Relaxed structures from a DFT study of SiH4 adsorbed on Si-terminated TaSi2(10-12)

They can include metastable forms and reference structures, such as a clean host or a free molecule. Learned potentials proposed many of the starting structures, and made any amorphous part.

A slab (H4Si61Ta27), relaxed in rev-vdW-DF2 with the first 45 atoms held:
92
Lattice="14.3049 0 0 -4.6427 10.6756 0 0 0 22.5" pbc="T T F"
Si 10.787 1.638 6
Si 6.519 2.264 6.038
Si -0.298 5.197 6
Si 9.74 5.822 6.038
Si 2.923 8.755 6
Si -1.344 9.381 6.038
Si 13.721 0.529 6.488
Si 2.636 4.087 6.488
Si 5.857 7.646 6.488
Ta 8.317 0.564 6.88
Si 4.068 1.101 6.86
Ta 11.538 4.123 6.88
Si 7.289 4.66 6.86
Ta 0.454 7.681 6.88
Si 10.509 8.218 6.86
Ta 0.257 3.004 7.31
Ta 3.478 6.563 7.31
Ta 6.698 10.121 7.31
Ta 1.67 0.107 7.74
Ta 4.891 3.665 7.74
Ta 8.112 7.224 7.74
Si 9.069 3.049 7.759
Si -2.015 6.607 7.759
Si 1.205 10.166 7.759
Si 12.182 1.921 8.132
Si 1.098 5.48 8.132
Si 4.319 9.038 8.132
Si 6.761 2.045 8.581
Si 2.493 2.671 8.62
Si 9.981 5.604 8.581
Si 5.714 6.229 8.62
Si -1.103 9.162 8.581
Si 8.935 9.788 8.62
Si 9.695 0.936 9.069
Si -1.389 4.494 9.069
Si 1.831 8.053 9.069
Si 0.042 1.508 9.442
Si 3.263 5.067 9.442
Si 6.483 8.625 9.442
Ta 4.291 0.971 9.461
Ta 7.512 4.53 9.461
Ta 10.733 8.088 9.461
Ta 10.536 3.411 9.891
Ta -0.548 6.97 9.891
Ta 2.672 10.528 9.891
Ta 11.947 0.507 10.304
Si 5.047 3.434 10.314
Ta 0.869 4.083 10.299
Si 8.258 6.997 10.302
Ta 4.085 7.628 10.296
Si -2.825 10.563 10.354
Si 8.18 2.32 10.691
Si 11.403 5.875 10.685
Si 0.309 9.434 10.709
Si 2.708 2.465 11.225
Si 12.797 3.074 11.193
Si 1.687 6.637 11.16
Si 9.125 9.551 11.228
Si 4.912 10.186 11.164
Si 5.922 6.009 11.252
Si 5.657 1.324 11.715
Si 8.869 4.899 11.699
Si -2.199 8.464 11.713
Ta 3.506 4.985 12.014
Ta 6.718 8.509 12.021
Ta 0.305 1.395 12.219
Si 10.389 1.919 12.178
Si -0.688 5.472 12.199
Si 2.55 9.024 12.197
Ta 6.562 3.778 12.38
Ta 9.768 7.296 12.36
Ta 3.303 0.253 12.488
Ta 7.917 0.906 12.835
Ta 11.12 4.469 12.835
Si 1.116 3.91 12.915
Si 4.354 7.387 12.938
Ta 0.052 8.021 12.851
Si 12.162 0.234 12.95
Si 4.221 2.74 13.161
Si 7.376 6.214 13.233
Si -3.827 9.603 13.241
Si 12.625 2.579 13.606
Si 8.872 3.304 13.615
Si 1.744 6.261 13.578
Si -2.202 6.843 13.62
Si 4.902 9.759 13.569
Si 1.047 10.395 13.622
H 0.238 1.522 14.096
H 3.202 0.152 14.374
Si 1.808 1.109 14.526
H 2.229 2.362 15.251
H 1.276 0.19 15.596

A slab (H4Si61Ta27), relaxed in rev-vdW-DF2 with the first 45 atoms held:
92
Lattice="14.3049 0 0 -4.6427 10.6756 0 0 0 22.5" pbc="T T F"
Si 10.787 1.638 6
Si 6.519 2.264 6.038
Si -0.298 5.197 6
Si 9.74 5.822 6.038
Si 2.923 8.755 6
Si -1.344 9.381 6.038
Si 13.721 0.529 6.488
Si 2.636 4.087 6.488
Si 5.857 7.646 6.488
Ta 8.317 0.564 6.88
Si 4.068 1.101 6.86
Ta 11.538 4.123 6.88
Si 7.289 4.66 6.86
Ta 0.454 7.681 6.88
Si 10.509 8.218 6.86
Ta 0.257 3.004 7.31
Ta 3.478 6.563 7.31
Ta 6.698 10.121 7.31
Ta 1.67 0.107 7.74
Ta 4.891 3.665 7.74
Ta 8.112 7.224 7.74
Si 9.069 3.049 7.759
Si -2.015 6.607 7.759
Si 1.205 10.166 7.759
Si 12.182 1.921 8.132
Si 1.098 5.48 8.132
Si 4.319 9.038 8.132
Si 6.761 2.045 8.581
Si 2.493 2.671 8.62
Si 9.981 5.604 8.581
Si 5.714 6.229 8.62
Si -1.103 9.162 8.581
Si 8.935 9.788 8.62
Si 9.695 0.936 9.069
Si -1.389 4.494 9.069
Si 1.831 8.053 9.069
Si 0.042 1.508 9.442
Si 3.263 5.067 9.442
Si 6.483 8.625 9.442
Ta 4.291 0.971 9.461
Ta 7.512 4.53 9.461
Ta 10.733 8.088 9.461
Ta 10.536 3.411 9.891
Ta -0.548 6.97 9.891
Ta 2.672 10.528 9.891
Ta 11.942 0.519 10.292
Si 5.055 3.443 10.324
Ta 0.868 4.075 10.3
Si 8.268 7.003 10.315
Ta 4.086 7.629 10.296
Si -2.824 10.559 10.329
Si 8.182 2.325 10.695
Si 11.4 5.884 10.694
Si 0.315 9.441 10.704
Si 12.773 3.087 11.176
Si 1.683 6.649 11.169
Si 9.128 9.564 11.211
Si 4.916 10.203 11.169
Si 2.662 2.433 11.271
Si 5.931 6.014 11.256
Si 5.659 1.314 11.722
Si 8.875 4.928 11.714
Si -2.21 8.468 11.69
Ta 0.262 1.397 12.028
Ta 3.492 4.994 12.001
Ta 6.726 8.522 12.022
Si 10.409 1.921 12.202
Si -0.684 5.476 12.209
Si 2.561 9.026 12.184
Ta 6.567 3.783 12.391
Ta 9.773 7.356 12.398
Ta 3.318 0.202 12.491
Ta 7.918 0.914 12.84
Ta 11.136 4.477 12.84
Ta 0.054 8.022 12.845
Si 12.206 0.258 12.934
Si 1.1 3.827 12.942
Si 4.355 7.383 12.94
Si 4.209 2.792 13.185
Si -3.797 9.787 13.248
Si 7.367 6.222 13.254
Si 12.737 2.628 13.582
Si 8.883 3.312 13.611
Si 1.701 6.216 13.575
Si -2.208 6.857 13.616
Si 4.917 9.768 13.568
Si 1.081 10.361 13.624
H -2.018 10.046 14.042
Si 3.195 1.218 14.885
H 3.763 2.785 14.851
H 1.871 1.579 15.481
H 4.14 0.826 15.976

A slab (H4Si61Ta27), relaxed in rev-vdW-DF2 with the first 45 atoms held:
92
Lattice="14.3049 0 0 -4.6427 10.6756 0 0 0 22.5" pbc="T T F"
Si 10.787 1.638 6
Si 6.519 2.264 6.038
Si -0.298 5.197 6
Si 9.74 5.822 6.038
Si 2.923 8.755 6
Si -1.344 9.381 6.038
Si 13.721 0.529 6.488
Si 2.636 4.087 6.488
Si 5.857 7.646 6.488
Ta 8.317 0.564 6.88
Si 4.068 1.101 6.86
Ta 11.538 4.123 6.88
Si 7.289 4.66 6.86
Ta 0.454 7.681 6.88
Si 10.509 8.218 6.86
Ta 0.257 3.004 7.31
Ta 3.478 6.563 7.31
Ta 6.698 10.121 7.31
Ta 1.67 0.107 7.74
Ta 4.891 3.665 7.74
Ta 8.112 7.224 7.74
Si 9.069 3.049 7.759
Si -2.015 6.607 7.759
Si 1.205 10.166 7.759
Si 12.182 1.921 8.132
Si 1.098 5.48 8.132
Si 4.319 9.038 8.132
Si 6.761 2.045 8.581
Si 2.493 2.671 8.62
Si 9.981 5.604 8.581
Si 5.714 6.229 8.62
Si -1.103 9.162 8.581
Si 8.935 9.788 8.62
Si 9.695 0.936 9.069
Si -1.389 4.494 9.069
Si 1.831 8.053 9.069
Si 0.042 1.508 9.442
Si 3.263 5.067 9.442
Si 6.483 8.625 9.442
Ta 4.291 0.971 9.461
Ta 7.512 4.53 9.461
Ta 10.733 8.088 9.461
Ta 10.536 3.411 9.891
Ta -0.548 6.97 9.891
Ta 2.672 10.528 9.891
Ta 11.95 0.52 10.314
Si 5.038 3.438 10.31
Ta 0.864 4.073 10.298
Si 8.264 7.009 10.306
Ta 4.082 7.633 10.304
Si -2.814 10.566 10.311
Si 8.173 2.319 10.697
Si 11.401 5.885 10.713
Si 0.31 9.442 10.7
Si 12.787 3.099 11.151
Si 5.924 6.025 11.242
Si 1.691 6.635 11.171
Si 9.148 9.577 11.236
Si 4.914 10.193 11.182
Si 2.704 2.464 11.265
Si 5.644 1.366 11.725
Si 8.883 4.939 11.701
Si -2.209 8.496 11.686
Ta 0.287 1.405 12.024
Ta 3.509 4.966 12.028
Ta 6.73 8.521 12.024
Si 10.401 1.907 12.185
Si -0.694 5.487 12.179
Si 2.531 9.032 12.207
Ta 3.323 0.236 12.386
Ta 6.531 3.811 12.384
Ta 9.764 7.364 12.377
Ta 7.912 0.883 12.839
Ta 0.033 8.017 12.845
Si 1.122 3.832 12.935
Ta 11.154 4.482 12.926
Si 4.351 7.358 12.95
Si 12.239 0.184 12.968
Si 7.353 6.23 13.239
Si -3.73 9.787 13.236
Si 4.145 2.665 13.252
Si 12.708 2.523 13.496
Si 8.789 3.247 13.512
Si 1.689 6.211 13.577
Si -2.256 6.92 13.626
Si 4.855 9.706 13.582
Si 0.992 10.418 13.618
H 9.888 4.125 14.408
Si 12.127 4.775 15.507
H -0.685 4.886 15.615
H 11.727 3.571 16.315
H 11.559 5.933 16.287

A slab (H4Si61Ta27), relaxed in rev-vdW-DF2 with the first 45 atoms held:
92
Lattice="14.3049 0 0 -4.6427 10.6756 0 0 0 22.5" pbc="T T F"
Si 10.787 1.638 6
Si 6.519 2.264 6.038
Si -0.298 5.197 6
Si 9.74 5.822 6.038
Si 2.923 8.755 6
Si -1.344 9.381 6.038
Si 13.721 0.529 6.488
Si 2.636 4.087 6.488
Si 5.857 7.646 6.488
Ta 8.317 0.564 6.88
Si 4.068 1.101 6.86
Ta 11.538 4.123 6.88
Si 7.289 4.66 6.86
Ta 0.454 7.681 6.88
Si 10.509 8.218 6.86
Ta 0.257 3.004 7.31
Ta 3.478 6.563 7.31
Ta 6.698 10.121 7.31
Ta 1.67 0.107 7.74
Ta 4.891 3.665 7.74
Ta 8.112 7.224 7.74
Si 9.069 3.049 7.759
Si -2.015 6.607 7.759
Si 1.205 10.166 7.759
Si 12.182 1.921 8.132
Si 1.098 5.48 8.132
Si 4.319 9.038 8.132
Si 6.761 2.045 8.581
Si 2.493 2.671 8.62
Si 9.981 5.604 8.581
Si 5.714 6.229 8.62
Si -1.103 9.162 8.581
Si 8.935 9.788 8.62
Si 9.695 0.936 9.069
Si -1.389 4.494 9.069
Si 1.831 8.053 9.069
Si 0.042 1.508 9.442
Si 3.263 5.067 9.442
Si 6.483 8.625 9.442
Ta 4.291 0.971 9.461
Ta 7.512 4.53 9.461
Ta 10.733 8.088 9.461
Ta 10.536 3.411 9.891
Ta -0.548 6.97 9.891
Ta 2.672 10.528 9.891
Ta 11.947 0.521 10.297
Si 5.04 3.445 10.315
Ta 0.869 4.077 10.31
Si 8.259 6.995 10.307
Ta 4.082 7.633 10.304
Si -2.794 10.568 10.34
Si 8.175 2.333 10.686
Si 11.399 5.888 10.696
Si 0.31 9.44 10.741
Si 2.692 2.426 11.249
Si 12.776 3.086 11.175
Si 1.688 6.651 11.182
Si 9.13 9.563 11.195
Si 4.921 10.198 11.158
Si 5.92 6.017 11.262
Si 5.656 1.359 11.694
Si 8.863 4.919 11.715
Si -2.222 8.478 11.709
Ta 0.266 1.409 12.024
Ta 3.496 4.969 12.025
Ta 6.725 8.522 12.023
Si 10.411 1.92 12.197
Si -0.666 5.463 12.202
Si 2.556 9.026 12.206
Ta 6.547 3.79 12.392
Ta 9.752 7.351 12.377
Ta 3.331 0.217 12.536
Ta 7.943 0.93 12.823
Ta 11.125 4.457 12.832
Si 12.218 0.253 12.937
Si 4.354 7.389 12.947
Si 1.119 3.787 12.968
Ta 0.033 8.05 12.954
Si 4.159 2.721 13.2
Si 7.369 6.223 13.247
Si -3.857 9.793 13.213
Si -2.264 6.801 13.545
Si 12.721 2.613 13.579
Si 8.873 3.315 13.615
Si 1.645 6.132 13.576
Si 4.929 9.784 13.562
Si 1.141 10.494 13.593
H 2.965 0.462 14.375
H -0.024 8.286 14.85
Si -1.033 9.635 14.915
H -2.249 9.089 15.61
H -0.188 10.29 15.97
